Relaxed structures from a DFT study of the gas-phase reaction Mo(CO)5 + Si(OH)(CH3)(OSiH3)2 → MoH(OSi(CH3)(OSiH3)2)(CO)5; second reactant: a molecular model of a silanol beside a methyl, surface modeled: a low-k organosilicate

They can include metastable forms and fragments. Learned potentials proposed many of the starting structures.

A free molecule (6 C, 10 H, 1 Mo, 8 O and 3 Si atoms, singlet), relaxed in ωB97X-D3(BJ):
28
pbc="F F F"
Mo 0.464 1.879 0.543
C 1.196 -2.961 0.495
H 1.021 -3.176 1.561
H 0.81 -3.807 -0.094
H 2.283 -2.894 0.336
Si 0.367 -1.38 0.01
O 0.908 -0.124 0.836
O 0.587 -1.11 -1.608
Si -0.038 -1.813 -2.952
H -1.402 -1.297 -3.231
H 0.849 -1.485 -4.096
H -0.103 -3.29 -2.787
O -1.268 -1.552 0.185
Si -2.343 -1.073 1.32
H -2.959 0.225 0.932
H -3.413 -2.094 1.436
H -1.681 -0.896 2.641
C 2.023 1.553 -0.936
O 2.828 1.334 -1.694
C -0.955 2.896 1.44
O -1.784 3.56 1.913
C -0.923 1.467 -0.941
O -1.701 1.323 -1.755
C 1.818 2.15 2.11
O 2.539 2.297 2.973
C 0.736 3.792 -0.068
O 0.889 4.874 -0.4
H -0.748 1.601 1.83

The reactants' complex (6 C, 10 H, 1 Mo, 8 O and 3 Si atoms, singlet), relaxed in ωB97X-D3(BJ):
28
pbc="F F F"
Mo 0.517 1.957 0.135
C -0.995 1.39 -1.121
O -1.861 1.173 -1.838
C 0.069 3.801 -0.35
O -0.195 4.888 -0.632
C 1.849 1.908 -1.429
O 2.58 1.95 -2.307
C 1.99 2.727 1.339
O 2.789 3.232 1.983
C -0.818 2.068 1.692
O -1.567 2.183 2.548
C 0.752 -3.014 1.253
H 0.093 -3.874 1.058
H 1.746 -3.246 0.841
H 0.841 -2.906 2.346
Si 0.046 -1.495 0.48
O 1.094 -0.22 0.763
H 1.605 -0.248 1.576
O -1.394 -1.138 1.117
Si -2.993 -0.979 0.751
H -3.767 -1.72 1.776
H -3.363 0.454 0.782
H -3.258 -1.549 -0.593
O -0.081 -1.607 -1.128
Si 0.87 -1.458 -2.466
H 0.732 -2.696 -3.271
H 2.285 -1.289 -2.048
H 0.432 -0.288 -3.257
